Relaxed structures from a DFT study of randomly placed Si vacancies in NbSi2 (P6222); 3.2 per 100 lattice sites, or 5% of the Si sites

They can include metastable forms, forms that only their symmetry keeps from distorting, and reference structures, such as a clean host or a free molecule. Many lattices were held, and may come from another functional. Learned potentials proposed many of the starting structures, and made any amorphous part.

A periodic cell (63 Nb and 120 Si atoms), relaxed in PBEsol with the lattice free:
183
Lattice="-11.9253 4.1315 -0.0011 2.3826 4.1282 -13.1547 -7.1546 -12.3912 -6.5806" pbc="T T T"
Nb -10.73 -6.199 -18.638
Nb -5.979 -6.199 -18.646
Si -13.064 -4.789 -18.64
Si -8.309 -4.789 -18.627
Si -15.524 -3.444 -18.626
Si -4.671 -6.865 -16.479
Nb -14.311 -4.188 -16.453
Nb -7.153 -8.255 -16.449
Si -9.542 -6.933 -16.435
Si -11.916 -5.432 -16.445
Si -7.128 -5.438 -16.431
Nb -9.55 -4.117 -16.436
Nb -4.798 -4.13 -16.445
Si -7.13 -2.817 -16.441
Si -12.027 -2.732 -16.425
Si -4.687 -1.382 -16.432
Si -9.567 -1.307 -16.448
Nb -11.9 0.015 -16.448
Nb -7.15 -0.012 -16.437
Si -8.394 -8.919 -14.251
Si -5.896 -7.587 -14.278
Nb -13.12 -6.187 -14.259
Nb -3.59 -6.18 -14.257
Si -15.557 -4.796 -14.266
Si -3.55 -3.474 -14.274
Si -13.103 -3.441 -14.279
Si -13.144 -0.657 -14.278
Si -3.594 -0.69 -14.277
Si -1.127 0.673 -14.284
Nb -13.103 2.05 -14.279
Si -10.8 3.469 -14.274
Si -8.314 4.793 -14.274
Si -10.689 -7.597 -14.248
Nb -8.349 -6.185 -14.245
Si -10.791 -4.78 -14.241
Si -6.006 -4.759 -14.211
Si -8.302 -3.464 -14.231
Nb -10.721 -2.075 -14.247
Nb -5.971 -2.057 -14.238
Si -8.395 -0.67 -14.233
Si -10.689 0.634 -14.22
Si -5.91 0.65 -14.24
Nb -8.348 2.057 -14.248
Nb -3.571 2.059 -14.247
Nb 1.189 2.073 -14.24
Si -6.014 3.461 -14.249
Si -10.687 -8.922 -12.06
Si -5.923 -8.933 -12.065
Si -13.218 -7.626 -12.062
Si -8.394 -7.602 -12.062
Nb -15.515 -6.162 -12.069
Nb -10.731 -6.2 -12.055
Nb -5.954 -6.204 -12.062
Si -13.066 -4.786 -12.07
Si -3.541 -4.777 -12.083
Si -15.549 -3.464 -12.078
Nb -13.127 -2.066 -12.072
Nb -8.355 -2.065 -12.068
Nb -3.575 -2.067 -12.069
Si -1.16 -0.679 -12.082
Si -13.156 0.645 -12.101
Si -3.634 0.64 -12.062
Nb -10.748 2.074 -12.063
Nb -1.195 2.06 -12.06
Si -8.303 3.471 -12.065
Si 1.247 3.479 -12.053
Si -10.785 4.788 -12.065
Si -1.246 4.787 -12.054
Nb -8.347 6.197 -12.056
Si -8.28 -4.77 -12.014
Si -10.767 -3.449 -12.04
Si -6.054 -3.442 -11.99
Si -10.645 -0.69 -12.013
Si -5.937 -0.688 -12.028
Si -8.411 0.643 -12.012
Nb -5.97 2.059 -12.049
Si -3.535 3.463 -12.049
Si -6.016 4.79 -12.045
Si -7.137 -11.094 -9.896
Si -9.53 -9.588 -9.871
Nb -11.917 -8.263 -9.871
Nb -7.155 -8.251 -9.868
Si -14.324 -6.97 -9.907
Si -9.536 -6.939 -9.867
Si -4.774 -6.932 -9.868
Si -16.697 -5.444 -9.871
Si -11.931 -5.435 -9.867
Si -7.148 -5.399 -9.865
Nb -9.585 -4.19 -9.854
Nb -14.31 -4.135 -9.879
Nb -4.735 -4.139 -9.861
Si -2.376 -2.825 -9.876
Si -11.85 -2.745 -9.894
Si -4.845 -1.393 -9.88
Nb -11.95 0.003 -9.89
Nb -2.385 -0.015 -9.867
Si -9.554 1.302 -9.857
Si -4.772 1.298 -9.853
Si -0.005 1.313 -9.868
Si -11.923 2.796 -9.855
Si -7.162 2.814 -9.871
Si -2.384 2.805 -9.862
Nb -9.548 4.126 -9.881
Nb -4.772 4.131 -9.855
Si -9.548 6.952 -9.869
Si -14.29 -1.318 -9.85
Nb -7.117 0.068 -9.839
Si -7.183 5.445 -9.836
Nb -10.736 -10.321 -7.674
Si -13.184 -8.936 -7.705
Si -8.395 -8.914 -7.677
Si -15.47 -7.593 -7.669
Si -10.692 -7.593 -7.668
Si -5.91 -7.608 -7.666
Nb -17.885 -6.196 -7.682
Nb -13.134 -6.203 -7.68
Nb -8.346 -6.201 -7.678
Nb -3.588 -6.205 -7.668
Si -15.548 -4.773 -7.666
Si -10.781 -4.802 -7.658
Si -6.024 -4.759 -7.7
Si -13.058 -3.453 -7.708
Si -8.304 -3.389 -7.744
Nb -10.711 -2.079 -7.689
Nb -5.954 -2.07 -7.664
Si -8.368 -0.714 -7.7
Si -3.636 -0.672 -7.692
Si -13.151 -0.635 -7.651
Si -10.704 0.627 -7.7
Si -1.135 0.628 -7.657
Si -5.907 0.657 -7.65
Nb -13.114 2.057 -7.69
Nb -8.331 2.057 -7.703
Nb -3.573 2.071 -7.67
Nb 1.181 2.07 -7.68
Si -10.741 3.457 -7.669
Si -3.485 -3.485 -7.626
Si -6.049 3.477 -7.632
Si -8.321 4.748 -7.626
Si -5.93 -8.897 -5.466
Si -13.184 -7.593 -5.467
Si -8.397 -7.603 -5.49
Nb -15.496 -6.178 -5.496
Nb -10.733 -6.197 -5.467
Nb -5.967 -6.191 -5.509
Si -13.062 -4.765 -5.506
Si -8.294 -4.768 -5.503
Si -3.559 -4.807 -5.471
Si -15.53 -3.482 -5.471
Si -6.026 -3.456 -5.483
Si -10.759 -3.448 -5.486
Nb -13.092 -2.086 -5.503
Nb -8.361 -2.056 -5.462
Nb -3.611 -2.045 -5.48
Si -1.157 -0.768 -5.465
Si -5.927 -0.667 -5.483
Si -10.768 -0.638 -5.507
Si -8.383 0.729 -5.496
Si -3.627 0.651 -5.484
Nb -10.743 2.044 -5.505
Nb -5.939 2.044 -5.47
Nb -1.188 2.049 -5.485
Si -10.683 4.732 -5.509
Si -14.374 -1.357 -3.358
Nb -4.779 -4.067 -3.301
Si -11.944 -2.825 -3.282
Si -7.171 -2.828 -3.28
Si -2.341 -2.82 -3.332
Si -9.555 -1.306 -3.298
Si -4.765 -1.321 -3.279
Nb -11.944 -0.024 -3.289
Nb -7.155 -0.003 -3.283
Nb -2.383 0.01 -3.284
Si -4.779 1.326 -3.278
Si -9.524 1.358 -3.32
Si -11.939 2.761 -3.311
Si -7.208 2.812 -3.341
Nb -9.539 4.143 -3.272
Si -3.617 -0.661 -1.094
Si -5.92 0.656 -1.091
Si -1.135 0.665 -1.102
Nb -8.351 2.057 -1.086
Si -10.778 3.468 -1.107

A periodic cell (63 Nb and 120 Si atoms), relaxed in PBEsol with the lattice free:
183
Lattice="-2.3729 4.1336 13.1606 11.9207 -4.1219 6.5869 7.1515 12.3819 0.012" pbc="T T T"
Si 1.121 0.637 1.14
Nb 3.565 2.057 1.098
Si 3.521 4.782 1.107
Nb 5.954 6.189 1.104
Si 5.939 8.955 1.124
Si 4.768 -1.334 3.299
Nb 2.42 0.013 3.301
Nb 7.148 -0.007 3.301
Si 0.003 1.3 3.286
Si 4.765 1.312 3.306
Si 2.375 2.813 3.279
Si 7.169 2.804 3.317
Nb 4.769 4.137 3.297
Nb 9.533 4.136 3.297
Si 7.158 5.444 3.294
Si 2.385 5.467 3.288
Si 9.546 6.945 3.298
Si 4.757 6.965 3.288
Nb 7.153 8.206 3.301
Nb 11.88 8.259 3.3
Si 4.866 9.65 3.287
Si 9.458 9.635 3.32
Nb 8.33 -2.078 5.46
Si 5.943 -0.657 5.502
Si 8.485 0.63 5.495
Si 3.622 0.655 5.506
Nb 1.208 2.073 5.485
Nb 5.98 2.066 5.5
Nb 10.747 2.069 5.481
Si 3.541 3.467 5.49
Si 8.337 3.486 5.522
Si 1.242 4.789 5.488
Si 6.023 4.787 5.492
Si 10.856 4.762 5.471
Nb 3.586 6.191 5.496
Nb 8.359 6.193 5.479
Nb 13.129 6.245 5.518
Si 5.921 7.594 5.499
Si 10.68 7.602 5.495
Si 15.467 7.599 5.523
Si 3.649 8.927 5.478
Si 13.208 8.891 5.453
Si 8.361 8.952 5.483
Nb 5.955 10.337 5.515
Nb 10.753 10.32 5.513
Si 8.277 11.698 5.456
Si 6.039 13.023 5.462
Si 10.694 0.637 7.648
Si 10.804 3.474 7.643
Si 13.091 4.768 7.638
Nb 10.741 -2.04 7.7
Si 8.394 -0.688 7.665
Si 13.113 -0.64 7.651
Si 5.918 0.666 7.679
Nb 3.581 2.07 7.687
Nb 8.346 2.071 7.691
Nb 13.119 2.075 7.707
Si 1.242 3.467 7.685
Si 6.046 3.501 7.723
Si 15.503 3.47 7.665
Si 3.536 4.792 7.685
Si 8.282 4.82 7.724
Nb 1.193 6.19 7.682
Nb 5.955 6.188 7.663
Nb 10.744 6.206 7.671
Nb 15.501 6.183 7.705
Si 3.646 7.599 7.699
Si 8.362 7.563 7.699
Si 13.191 7.617 7.74
Si 17.93 7.611 7.692
Si 5.923 8.928 7.679
Si 10.683 8.911 7.69
Si 15.469 8.921 7.688
Nb 3.582 10.325 7.673
Nb 8.347 10.323 7.703
Nb 13.124 10.31 7.671
Si 6.006 11.734 7.688
Si 10.809 11.71 7.724
Si 8.314 13.023 7.667
Nb 5.957 14.445 7.676
Si 9.574 1.324 9.848
Si 9.451 -1.377 9.858
Nb 11.926 0.006 9.884
Nb 7.166 0.079 9.859
Si 4.777 1.314 9.877
Si 2.4 2.818 9.885
Si 11.928 2.835 9.871
Si 7.159 2.872 9.884
Nb 0.004 4.139 9.874
Nb 4.746 4.13 9.881
Nb 9.583 4.128 9.865
Nb 14.322 4.171 9.891
Si 2.401 5.467 9.88
Si 11.946 5.47 9.85
Si 4.875 6.874 9.898
Si 9.458 6.886 9.865
Si 14.316 6.997 9.894
Nb 11.883 8.25 9.891
Nb 2.397 8.261 9.885
Nb 7.155 8.322 9.878
Nb 16.702 8.274 9.879
Si 4.764 9.571 9.875
Si 9.552 9.576 9.884
Si 12.032 10.994 9.901
Si 7.151 11.081 9.884
Nb 4.768 12.402 9.886
Nb 9.547 12.387 9.889
Si 7.157 13.716 9.878
Si 10.662 -0.658 12.047
Si 8.404 0.664 12.05
Si 8.285 3.5 12.026
Si 6.036 4.809 12.033
Si 15.432 7.632 12.048
Si 13.165 8.942 12.046
Nb 5.97 2.048 12.073
Nb 10.738 2.074 12.069
Si -1.262 3.483 12.06
Si 3.553 3.473 12.073
Si 13.072 3.482 12.075
Si 1.246 4.787 12.068
Si 10.79 4.799 12.061
Nb 3.581 6.196 12.077
Nb 8.353 6.186 12.095
Nb 13.12 6.188 12.075
Si 1.127 7.612 12.068
Si 5.957 7.557 12.054
Si 10.669 7.599 12.073
Si 3.637 8.913 12.073
Si 8.394 8.913 12.079
Nb 5.964 10.321 12.068
Nb 10.72 10.329 12.077
Nb 15.505 10.307 12.097
Si 3.512 11.743 12.076
Si 8.303 11.73 12.083
Si 13.105 11.683 12.055
Si 10.781 13.019 12.107
Si 6.001 13.059 12.082
Nb 8.342 14.448 12.082
Si 8.385 -0.659 14.244
Nb 8.336 2.058 14.238
Si 5.895 0.633 14.289
Si 10.675 0.666 14.267
Nb 3.58 2.077 14.257
Si 1.248 3.467 14.263
Si 6.015 3.467 14.265
Si 10.763 3.47 14.266
Si 3.539 4.79 14.264
Si 8.296 4.785 14.265
Si 13.07 4.797 14.286
Nb 5.964 6.192 14.278
Nb 10.714 6.179 14.259
Si 3.632 7.591 14.274
Si 8.4 7.573 14.289
Si 13.146 7.609 14.253
Si 5.919 8.909 14.253
Si 10.71 8.941 14.288
Si 15.429 8.934 14.295
Nb 8.344 10.316 14.269
Nb 13.102 10.316 14.278
Si 6.01 11.727 14.264
Si 10.795 11.697 14.323
Si 8.291 13.053 14.283
Nb 5.966 14.461 14.253
Nb 9.543 4.139 16.435
Si 11.931 13.669 16.446
Si 9.516 1.37 16.48
Si 7.189 2.809 16.47
Si 11.926 2.822 16.46
Si 7.182 5.432 16.489
Si 11.897 5.493 16.494
Si 9.567 6.962 16.476
Si 14.306 6.959 16.462
Nb 11.915 8.235 16.454
Si 9.629 9.633 16.483
Si 14.2 9.628 16.508
Si 16.679 11.075 16.461
Nb 14.332 12.382 16.465
Si 8.379 0.765 18.657
Nb 10.775 2.056 18.66
Si 10.701 4.836 18.658
Nb 13.152 6.171 18.657
Si 13.052 8.905 18.665
Nb 15.497 10.331 18.653

A periodic cell (63 Nb and 120 Si atoms), relaxed in PBEsol with the lattice free:
183
Lattice="-4.7626 0.0013 13.166 11.9167 -4.1262 6.5865 7.1531 12.3946 0.0046" pbc="T T T"
Si 1.194 0.669 1.072
Nb 3.583 2.064 1.119
Si 3.527 4.772 1.073
Nb 5.959 6.194 1.117
Si 5.926 8.881 1.056
Nb 8.346 10.331 1.114
Si 4.749 -1.313 3.256
Nb 2.383 0.001 3.31
Si 4.767 1.325 3.29
Si -0.009 1.369 3.301
Si 2.387 2.807 3.279
Si 7.144 2.82 3.284
Nb 4.77 4.142 3.278
Nb 9.547 4.153 3.302
Si 2.379 5.445 3.306
Si 7.169 5.452 3.265
Si 4.773 6.946 3.294
Si 9.539 6.956 3.291
Nb 7.155 8.272 3.309
Nb 11.922 8.283 3.315
Si 4.789 9.583 3.266
Si 9.534 9.594 3.299
Si 7.154 11.082 3.303
Nb 8.345 -2.073 5.484
Si 5.914 -0.666 5.476
Si 10.67 -0.656 5.481
Si 1.127 -0.648 5.504
Si 3.633 0.659 5.489
Si 8.395 0.662 5.479
Si -1.145 0.776 5.466
Nb 1.249 2.04 5.485
Nb 5.966 2.07 5.487
Nb 10.727 2.07 5.488
Si 3.515 3.494 5.483
Si 8.31 3.47 5.479
Si 13.063 3.461 5.471
Si 1.143 4.744 5.502
Si 6.006 4.798 5.483
Si 10.796 4.799 5.473
Nb 3.572 6.201 5.493
Nb 8.347 6.192 5.485
Nb 13.124 6.191 5.498
Si 5.903 7.613 5.498
Si 10.678 7.599 5.496
Si 15.462 7.588 5.476
Si 3.626 8.935 5.488
Si 8.391 8.931 5.498
Si 13.174 8.923 5.491
Nb 5.96 10.341 5.487
Nb 10.733 10.328 5.493
Si 15.573 3.471 7.644
Nb 5.959 -2.063 7.681
Nb 10.726 -2.065 7.666
Si 3.617 -0.662 7.684
Si 8.405 -0.677 7.71
Si 13.15 -0.66 7.679
Si 1.12 0.684 7.713
Si 5.909 0.663 7.674
Si 10.68 0.661 7.679
Nb -1.21 2.072 7.682
Nb 3.568 2.067 7.673
Nb 8.342 2.065 7.685
Nb 13.109 2.066 7.69
Si 1.184 3.469 7.658
Si 6.007 3.476 7.682
Si 10.779 3.47 7.68
Si 3.508 4.795 7.691
Si 8.29 4.792 7.685
Si 13.059 4.785 7.683
Nb 1.189 6.21 7.677
Nb 5.961 6.197 7.686
Nb 10.72 6.196 7.691
Nb 15.486 6.199 7.678
Si 3.601 7.611 7.692
Si 8.392 7.598 7.689
Si 13.157 7.607 7.687
Si 17.932 7.6 7.702
Si 5.888 8.944 7.702
Si 10.671 8.925 7.689
Si 15.452 8.926 7.688
Nb 3.593 10.312 7.705
Nb 8.332 10.33 7.701
Si 6 11.769 7.661
Si 7.135 -2.799 9.905
Si 4.77 -1.317 9.882
Si 9.578 -1.311 9.923
Nb -2.362 0.003 9.852
Nb 2.393 0.012 9.878
Nb 7.134 0.013 9.875
Nb 11.916 0.022 9.85
Si -0.033 1.337 9.907
Si 9.541 1.294 9.909
Si 4.77 1.35 9.888
Si 2.376 2.834 9.868
Si 7.163 2.823 9.896
Si 11.927 2.822 9.879
Nb 4.774 4.149 9.88
Nb 9.538 4.128 9.873
Nb 14.306 4.145 9.879
Nb 0.002 4.151 9.87
Si 2.37 5.507 9.9
Si 7.15 5.454 9.908
Si 11.915 5.464 9.898
Si 9.538 6.934 9.909
Si 14.301 6.949 9.884
Si 4.773 6.95 9.877
Nb 2.384 8.262 9.872
Nb 7.162 8.271 9.883
Nb 11.913 8.272 9.876
Nb 16.681 8.262 9.89
Si 4.739 9.585 9.919
Si 9.527 9.585 9.893
Si 7.133 11.104 9.923
Si -1.214 3.359 12.049
Nb 3.564 -2.058 12.066
Nb 8.339 -2.071 12.078
Si 1.092 -0.64 12.073
Si 5.914 -0.642 12.083
Si 8.452 0.628 12.065
Si 3.625 0.662 12.071
Nb 1.22 2.091 12.071
Nb 5.986 2.061 12.063
Nb 10.749 2.089 12.063
Si 8.308 3.441 12.067
Si 3.546 3.457 12.085
Si 13.06 3.49 12.091
Si 6.026 4.802 12.088
Si 10.751 4.784 12.105
Si 1.232 4.897 12.056
Nb 3.623 6.171 12.072
Nb 8.339 6.193 12.088
Nb 13.124 6.203 12.058
Si 5.895 7.623 12.075
Si 10.727 7.603 12.102
Si 15.418 7.618 12.12
Si 3.521 8.884 12.102
Si 8.401 8.906 12.095
Si 13.166 8.893 12.131
Nb 5.948 10.289 12.089
Si 3.618 11.757 12.065
Si -1.152 -0.622 14.219
Si 8.429 -0.62 14.236
Si 1.107 0.649 14.221
Si 10.657 0.651 14.23
Si 1.255 3.506 14.24
Si 3.643 4.73 14.239
Si 8.266 -3.473 14.278
Nb 5.963 -2.012 14.271
Si 3.636 -0.665 14.261
Si 5.918 0.758 14.282
Nb 3.52 2.031 14.265
Nb 8.343 2.068 14.258
Si 10.716 3.489 14.281
Si 13.072 4.9 14.289
Nb 5.959 6.208 14.262
Nb 10.722 6.188 14.283
Si 8.389 7.507 14.301
Si 3.6 7.573 14.255
Si 5.917 8.899 14.278
Si 10.781 8.886 14.252
Nb 8.355 10.305 14.269
Si 7.14 -2.845 16.422
Nb 2.382 0.012 16.446
Si 9.556 1.322 16.421
Si 4.78 1.367 16.437
Si 7.173 2.799 16.446
Si 9.563 9.57 16.441
Si 9.555 -1.359 16.476
Si 4.763 -1.315 16.457
Nb 7.154 -0.018 16.469
Si 11.934 2.838 16.471
Nb 9.525 4.133 16.469
Si 7.148 5.471 16.451
Si 11.96 5.479 16.485
Si 9.534 6.921 16.458
Si 14.3 6.96 16.456
Nb 11.93 8.271 16.476
Nb 8.296 -2.037 18.643
Si 8.435 0.667 18.641
Nb 10.717 2.045 18.638
Si 10.826 4.774 18.637
Si 6.03 -3.5 18.654
Nb 13.138 6.229 18.679
